Relaxed structures from a DFT study of the aqueous equilibrium [Ti(OH)4(H2O)2] + H2PO2⁻ + H⁺ ⇌ [Ti(H2PO2)(OH)3(H2O)2] + H2O; ligand, in any protonation state: hypophosphite

They can include metastable forms and fragments. Learned potentials proposed many of the starting structures.

A dissolved species (9 H, 7 O, 1 P and 1 Ti atoms, singlet), relaxed in B3LYP-D4 in a continuum of water:
18
pbc="F F F"
Ti 0.095 -1.05 -0.487
O -0.596 0.784 -0.961
P -0.868 2.151 -0.306
O -1.27 2.09 1.147
H 0.286 2.939 -0.474
H -1.853 2.776 -1.09
O -1.395 -1.969 -1.037
O 1.754 0.164 0.48
O 1.102 -1.098 -2.025
O -0.89 -0.552 1.414
O 0.912 -2.425 0.441
H -1.077 0.417 1.535
H -2.108 -2.169 -0.409
H 2.1 0.889 -0.066
H 1.545 0.565 1.34
H 1.003 -0.395 -2.687
H -0.447 -0.866 2.218
H 1.707 -2.251 0.969

A dissolved species (7 H, 6 O, 1 P and 1 Ti atoms, singlet), relaxed in B3LYP-D4 in a continuum of water:
15
pbc="F F F"
Ti 0.379 0.016 0.948
O -0.452 -0.746 -0.706
P -0.288 -0.707 -2.238
O 0.634 0.377 -2.74
H -1.578 -0.577 -2.781
H 0.155 -1.979 -2.641
O 1.675 -0.876 1.424
O 0.052 1.398 2.149
O -1.213 -1.102 1.858
O 1.328 1.376 -0.377
H -1.834 -1.538 1.252
H 1.092 2.311 -0.257
H 1.175 1.154 -1.341
H -1.749 -0.65 2.531
H 0.623 1.542 2.919

A dissolved species (5 H, 5 O, 1 P and 1 Ti atoms, singlet), relaxed in B3LYP-D4 in a continuum of water:
12
pbc="F F F"
Ti 0.709 0.83 0.099
O 0.191 -0.859 -0.561
P -1.029 -1.808 -0.279
O -1.982 -1.299 0.757
H -1.636 -1.998 -1.531
H -0.455 -3.041 0.067
O -0.478 1.044 1.428
O 2.387 0.805 0.782
O 0.542 2.071 -1.199
H -0.188 2.703 -1.306
H -1.231 0.406 1.429
H 3.169 1.146 0.315

A dissolved species (9 H, 7 O, 1 P and 1 Ti atoms, singlet), relaxed in B3LYP-D4 in a continuum of water:
18
pbc="F F F"
Ti 0.382 0.717 0.731
O -0.349 0.637 -1.134
P -0.776 -0.379 -2.21
O -0.011 -1.679 -2.195
H -2.155 -0.604 -2.055
H -0.651 0.281 -3.445
O 0.952 0.286 2.415
O -1.353 -0.714 1.083
O -0.769 2.085 1.178
O 1.908 1.595 0.188
O 1.183 -1.29 0.18
H 0.931 -0.575 2.859
H 1.915 2.055 -0.666
H -1.926 -0.432 1.814
H -1.082 -1.62 1.302
H 2.152 -1.337 0.199
H -1.247 2.56 0.48
H 0.896 -1.586 -0.724

A dissolved species with 12 outer waters (33 H, 19 O, 1 P and 1 Ti atoms, singlet), relaxed in B3LYP-D4 in a continuum of water:
54
pbc="F F F"
Ti 0.136 1.446 -0.481
O 0.12 1.56 -2.554
P 0.044 0.51 -3.677
O 0.977 -0.669 -3.509
H -1.286 0.074 -3.791
H 0.312 1.197 -4.872
O 0.188 0.97 1.258
O -1.199 -0.218 -0.871
O -1.306 2.615 -0.421
O 1.604 2.604 -0.416
O 1.505 -0.243 -0.863
H 0.455 0.118 1.707
H 1.781 3.155 -1.209
H -2.094 -0.075 -0.456
H -0.878 -1.058 -0.441
H 2.423 -0.012 -0.598
H -1.65 2.993 -1.245
H 1.518 -0.52 -1.81
O 0.942 -4.194 -0.982
H 0.699 -3.872 -1.888
H 1.895 -4.039 -0.905
O -0.523 -2.438 0.503
H 0.013 -2.103 1.257
H 0.043 -3.089 0.018
O 3.649 0.985 0.323
H 3.037 1.736 0.111
H 4.512 1.223 -0.048
O -0.825 -0.348 4.623
H -1.408 -1.019 5.01
H -1.41 0.202 4.051
O -2.176 1.106 2.662
H -2.437 2.052 2.583
H -1.34 1.072 2.138
O -3.517 -0.063 0.496
H -3.521 -1.026 0.71
H -3.15 0.36 1.307
O 1.586 3.909 -2.921
H 2.351 3.752 -3.495
H 1.028 3.108 -3.019
O 0.088 -3.226 -3.371
H 0.419 -3.678 -4.162
H 0.402 -2.29 -3.456
O 0.829 -1.235 2.591
H 1.786 -1.028 2.734
H 0.335 -1.002 3.414
O 3.438 -0.436 2.702
H 3.55 0.083 1.87
H 4.103 -1.139 2.649
O -2.537 3.729 1.783
H -2.118 3.381 0.958
H -3.439 3.968 1.522
O -3.173 -2.754 1.108
H -2.209 -2.748 0.884
H -3.574 -3.383 0.489

A dissolved species with 12 outer waters (33 H, 19 O, 1 P and 1 Ti atoms, singlet), relaxed in B3LYP-D4 in a continuum of water:
54
pbc="F F F"
Ti -0.099 -0.562 -0.479
O -1.259 -0.956 -2.067
P -1.391 -1.848 -3.313
O -0.242 -2.789 -3.565
H -2.601 -2.554 -3.177
H -1.599 -0.989 -4.406
O 1.016 -0.716 0.999
O -1.295 -2.164 0.467
O -1.307 0.679 0.177
O 1.004 0.557 -1.445
O 0.96 -2.355 -1.161
H 1.093 -1.582 1.456
H 0.867 0.715 -2.423
H -2.155 -1.913 0.897
H -0.773 -2.617 1.168
H 1.953 -2.32 -1.104
H -1.504 1.501 -0.335
H 0.714 -2.636 -2.074
O -1.826 2.175 -3.783
H -2.003 2.927 -4.367
H -1.776 2.559 -2.873
O -1.577 3.04 -1.197
H -0.639 3.265 -0.946
H -2.135 3.742 -0.829
O 0.473 -3.056 2.379
H 0.911 -3.914 2.479
H 0.424 -2.653 3.283
O 1.024 3.2 -0.526
H 1.113 2.26 -0.801
H 1.088 3.184 0.459
O -3.591 -1.498 1.748
H -3.273 -0.682 2.202
H -3.765 -2.135 2.458
O -2.342 0.799 2.605
H -1.998 0.83 1.667
H -2.854 1.612 2.728
O 3.691 0.528 -1.006
H 2.711 0.591 -1.139
H 3.851 0.926 -0.137
O 0.605 0.989 -4.049
H -0.269 1.46 -4.036
H 1.24 1.637 -4.388
O 0.376 0.732 3.217
H -0.6 0.833 3.146
H 0.62 0.244 2.388
O 3.639 -2.201 -0.972
H 3.763 -1.218 -0.923
H 3.931 -2.537 -0.111
O 0.29 -1.623 4.69
H 1.051 -1.691 5.286
H 0.373 -0.734 4.265
O 1.148 3.214 2.245
H 2.036 3.407 2.581
H 0.909 2.34 2.642
